Relaxed surfaces of Pd2Bi3Se (P-3m1)

Miller indices refer to the conventional cell with roughly a = 7.9 Å, c = 5.6 Å. A slab's termination, or an adsorbate's site, needn't be the most stable one. Unless it was free, the lattice is the bulk crystal's, which may come from another functional.

A (0001) slab with H added as an adsorbate (12 Bi, 1 H, 8 Pd and 4 Se atoms), relaxed in r2SCAN with the first 12 atoms held:
25
Lattice="7.8549 0 0 -3.9275 6.8026 0 0 0 23.455" pbc="T T F"
Bi 0 2.306 6.033
Bi -1.93 5.65 6.033
Bi 1.93 5.65 6.033
Se 3.927 2.268 6.605
Pd 0 0 7.544
Pd -1.946 3.412 7.667
Pd 1.946 3.412 7.667
Pd 0 6.782 7.667
Se 0 4.535 8.718
Bi 1.888 1.09 9.244
Bi 5.967 1.09 9.244
Bi 3.927 4.623 9.244
Bi 1.785 5.607 11.47
Bi -2.098 5.85 11.834
Bi -0.045 2.279 11.914
Se 4.026 2.387 12.411
Pd 3.53 6.684 13.27
Pd 4.042 0.07 13.354
Pd 2.068 3.542 13.389
Pd -1.923 3.548 13.521
Se 0.108 4.639 14.489
Bi 1.766 1.069 14.591
Bi 5.878 1.209 15.035
H 5.208 4.345 14.969
Bi 3.415 4.876 15.367

A (0001) slab with H added as an adsorbate (12 Bi, 1 H, 8 Pd and 4 Se atoms), relaxed in r2SCAN with the first 12 atoms held:
25
Lattice="7.8549 0 0 -3.9275 6.8026 0 0 0 23.455" pbc="T T F"
Bi 0 2.306 6.033
Bi -1.93 5.65 6.033
Bi 1.93 5.65 6.033
Se 3.927 2.268 6.605
Pd 0 0 7.544
Pd -1.946 3.412 7.667
Pd 1.946 3.412 7.667
Pd 0 6.782 7.667
Se 0 4.535 8.718
Bi 1.888 1.09 9.244
Bi 5.967 1.09 9.244
Bi 3.927 4.623 9.244
Bi -0.002 2.237 11.667
Bi -1.986 5.655 11.69
Bi 1.971 5.653 11.672
Se 3.926 2.265 12.363
Pd 3.912 6.779 13.221
Pd -0.001 6.782 13.335
Pd -1.943 3.387 13.384
Pd 1.94 3.394 13.376
Se -0.002 4.564 14.449
Bi 3.923 4.6 14.896
Bi 1.73 1.136 14.981
Bi 6.123 1.14 15.005
H -0.007 1.676 16.024

A (0001) slab with O added as an adsorbate (12 Bi, 1 O, 8 Pd and 4 Se atoms), relaxed in r2SCAN with the first 12 atoms held:
25
Lattice="7.8549 0 0 -3.9275 6.8026 0 0 0 23.455" pbc="T T F"
Bi 0 2.306 6.033
Bi -1.93 5.65 6.033
Bi 1.93 5.65 6.033
Se 3.927 2.268 6.605
Pd 0 0 7.544
Pd -1.946 3.412 7.667
Pd 1.946 3.412 7.667
Pd 0 6.782 7.667
Se 0 4.535 8.718
Bi 1.888 1.09 9.244
Bi 5.967 1.09 9.244
Bi 3.927 4.623 9.244
Bi -0.001 2.201 11.721
Bi -2.06 5.729 11.686
Bi 2.069 5.742 11.712
Se 3.926 2.324 12.344
Pd 3.918 0.014 13.199
Pd 0.021 0.023 13.423
Pd -1.948 3.436 13.37
Pd 1.945 3.432 13.374
Se -0.002 4.662 14.372
Bi 3.928 4.551 14.95
Bi 1.682 1.338 15.187
Bi 6.177 1.327 15.163
O -0.007 1.951 16.302

A (0001) slab with O added as an adsorbate (12 Bi, 1 O, 8 Pd and 4 Se atoms), relaxed in r2SCAN with the first 12 atoms held:
25
Lattice="7.8549 0 0 -3.9275 6.8026 0 0 0 23.455" pbc="T T F"
Bi 0 2.306 6.033
Bi -1.93 5.65 6.033
Bi 1.93 5.65 6.033
Se 3.927 2.268 6.605
Pd 0 0 7.544
Pd -1.946 3.412 7.667
Pd 1.946 3.412 7.667
Pd 0 6.782 7.667
Se 0 4.535 8.718
Bi 1.888 1.09 9.244
Bi 5.967 1.09 9.244
Bi 3.927 4.623 9.244
Bi -1.535 5.422 11.263
Bi -0.076 1.993 11.903
Bi 2.163 5.872 11.903
Se 3.77 2.358 12.231
Pd -3.239 6.405 13.167
Pd 3.74 0.063 13.262
Pd 1.839 3.473 13.335
Pd 5.743 3.532 13.262
Se -0.126 4.608 14.396
Bi 5.657 1.269 14.815
Bi 1.993 1.33 15.036
Bi 3.772 4.412 15.036
O 3.937 2.262 15.811

A (0001) slab (12 Bi, 8 Pd and 4 Se atoms), relaxed in r2SCAN with the first 12 atoms held:
24
Lattice="7.8549 0 0 -3.9275 6.8026 0 0 0 23.455" pbc="T T F"
Bi 0 2.306 6.033
Bi -1.93 5.65 6.033
Bi 1.93 5.65 6.033
Se 3.927 2.268 6.605
Pd 0 0 7.544
Pd -1.946 3.412 7.667
Pd 1.946 3.412 7.667
Pd 0 6.782 7.667
Se 0 4.535 8.718
Bi 1.888 1.09 9.244
Bi 5.967 1.09 9.244
Bi 3.927 4.623 9.244
Bi -0.003 2.212 11.692
Bi -2.018 5.704 11.694
Bi 2.014 5.698 11.69
Se 3.927 2.27 12.264
Pd 3.929 0.017 13.3
Pd 7.85 0.005 13.342
Pd 1.975 3.396 13.3
Pd 5.877 3.398 13.301
Se -0.001 4.537 14.371
Bi 1.961 1.133 14.898
Bi 5.891 1.138 14.902
Bi 3.923 4.544 14.901
